Relaxed surfaces of MgAuSb (I-4c2)

Miller indices refer to the conventional cell with roughly a = 9.2 Å, c = 12.5 Å. A slab's termination, or an adsorbate's site, needn't be the most stable one. Unless it was free, the lattice is the bulk crystal's, which may come from another functional.

A (001) slab (16 Au, 16 Mg and 16 Sb atoms), relaxed in r2SCAN+rVV10 with the first 18 atoms held:
48
Lattice="9.0915 0 0 0 9.0915 0 0 0 26.9817" pbc="T T F"
Mg 6.733 0.224 11.95
Mg 2.187 4.322 11.95
Mg 6.905 4.769 11.95
Mg 2.359 8.868 11.95
Sb 4.353 2.04 12.067
Sb 8.899 2.506 12.067
Sb 0.192 6.586 12.067
Sb 4.738 7.051 12.067
Au 0 0 13.491
Au 4.546 4.546 13.491
Sb 2.506 0.192 14.914
Sb 7.051 4.353 14.914
Sb 2.04 4.738 14.914
Sb 6.586 8.899 14.914
Mg 4.769 2.187 15.031
Mg 0.224 2.359 15.031
Mg 8.868 6.733 15.031
Mg 4.322 6.905 15.031
Au 0 0 7.847
Sb 6.552 0.296 8.427
Sb 2.268 4.224 8.424
Sb 6.824 4.868 8.424
Sb 2.539 8.796 8.427
Mg 4.289 2.174 8.785
Mg 4.802 6.917 8.785
Mg 8.839 2.711 8.867
Mg 0.253 6.38 8.867
Au 2.014 1.977 10.298
Au 6.563 2.526 10.333
Au 4.546 4.546 10.323
Au 2.528 6.566 10.333
Au 7.078 7.115 10.298
Au 0 0 10.627
Au 4.546 4.546 16.355
Au 7.071 2.018 16.649
Au 2.02 7.074 16.649
Au 0 0 16.658
Au 2.569 2.532 16.684
Au 6.523 6.559 16.684
Mg 7.257 4.293 18.115
Mg 1.835 4.799 18.115
Mg 2.372 0.256 18.197
Mg 6.72 8.835 18.197
Sb 4.842 2.006 18.555
Sb 0.322 2.278 18.558
Sb 8.77 6.814 18.558
Sb 4.25 7.085 18.555
Au 4.546 4.546 19.135

A (001) slab (16 Au, 16 Mg and 16 Sb atoms), relaxed in r2SCAN+rVV10 with the first 24 atoms held:
48
Lattice="9.0915 0 0 0 9.0915 0 0 0 25.5583" pbc="T T F"
Au 0 0 10.325
Au 7.057 2.035 10.325
Au 2.511 2.511 10.325
Au 4.546 4.546 10.325
Au 6.58 6.58 10.325
Au 2.035 7.057 10.325
Mg 2.359 0.224 11.95
Mg 6.905 4.322 11.95
Mg 2.187 4.769 11.95
Mg 6.733 8.868 11.95
Sb 4.738 2.04 12.067
Sb 0.192 2.506 12.067
Sb 8.899 6.586 12.067
Sb 4.353 7.051 12.067
Au 0 0 13.491
Au 4.546 4.546 13.491
Sb 6.586 0.192 14.914
Sb 2.04 4.353 14.914
Sb 7.051 4.738 14.914
Sb 2.506 8.899 14.914
Mg 4.322 2.187 15.031
Mg 8.868 2.359 15.031
Mg 0.224 6.733 15.031
Mg 4.769 6.905 15.031
Au 0 0 7.522
Au 4.546 4.546 7.522
Sb 2.52 0.255 8.328
Sb 7.065 4.291 8.328
Sb 2.026 4.8 8.328
Sb 6.572 8.837 8.328
Mg 4.804 2.092 8.795
Mg 0.258 2.453 8.795
Mg 8.833 6.638 8.795
Mg 4.288 6.999 8.795
Au 1.996 1.967 16.623
Au 6.542 2.578 16.623
Au 2.549 6.513 16.623
Au 7.095 7.124 16.623
Au 0 0 16.912
Au 4.546 4.546 16.912
Mg 6.363 0.3 18.081
Mg 1.817 4.245 18.081
Mg 7.274 4.846 18.081
Mg 2.729 8.791 18.081
Sb 4.127 2.283 18.531
Sb 8.673 2.263 18.531
Sb 0.419 6.828 18.531
Sb 4.965 6.809 18.531

A (112) slab (24 Au, 24 Mg and 24 Sb atoms), relaxed in r2SCAN+rVV10 with the first 24 atoms held:
72
Lattice="9.0226 0 0 0 12.8574 0 0 0 26.0449" pbc="T T F"
Sb 6.803 8.065 11.671
Mg 6.779 4.919 11.812
Au 4.41 6.429 11.759
Sb 6.997 1.908 11.862
Au 0.138 0 11.995
Mg 2.295 4.603 11.957
Au 0.138 6.429 11.995
Mg 7.004 11.031 12.033
Sb 2.303 8.336 12.129
Au 4.89 0 12.232
Mg 2.52 11.348 12.179
Sb 2.496 1.636 12.32
Mg 4.499 7.939 14.127
Mg 0.133 1.826 14.152
Sb 4.358 4.793 14.153
Sb 0.305 10.95 14.157
Au 6.94 0 14.251
Mg 4.724 1.826 14.349
Au 6.94 3.551 14.251
Sb 0.499 4.793 14.348
Au 6.94 6.429 14.251
Au 6.94 9.306 14.251
Sb 4.552 10.95 14.344
Mg 0.359 7.939 14.374
Sb 2.428 7.904 6.943
Sb 2.308 1.59 7
Sb 6.977 8.067 7.312
Sb 6.808 1.764 7.37
Mg 6.814 11.255 7.429
Mg 2.323 11.369 7.443
Au 0.033 0.108 7.467
Au 4.546 0.134 7.592
Mg 6.949 4.763 7.629
Au 4.714 6.448 7.643
Mg 2.412 4.84 7.656
Au 0.195 6.468 7.746
Mg 4.979 8.409 9.48
Mg 8.798 1.709 9.601
Sb 4.705 4.579 9.647
Au 2.524 7.212 9.621
Sb 8.885 11.184 9.587
Au 2.388 2.951 9.672
Mg 8.928 8.288 9.703
Sb 4.898 11.263 9.728
Mg 4.935 1.631 9.794
Sb 0.053 4.622 9.758
Au 2.398 10.048 9.809
Au 2.199 0.191 9.853
Sb 2.41 1.657 16.034
Sb 2.541 8.566 16.085
Au 8.965 12.85 16.362
Au 4.888 6.06 16.512
Mg 2.291 11.461 16.469
Au 4.73 12.736 16.466
Mg 6.94 11.003 16.644
Sb 6.841 1.94 16.7
Au 0.363 6.241 16.674
Mg 2.593 4.46 16.771
Sb 7.083 8.034 16.83
Mg 7.134 4.801 17.423
Mg 0.375 2.184 18.179
Mg 4.548 8.721 18.201
Mg 0.601 8.791 18.225
Au 2.613 6.825 18.326
Mg 4.452 1.371 18.695
Au 2.593 10.733 18.995
Sb 5.176 11.428 19.011
Sb 0.009 11.584 18.951
Au 2.725 3.229 19.224
Sb 0.486 5.03 19.217
Sb 4.645 5.169 19.164
Au 1.944 0.643 19.576
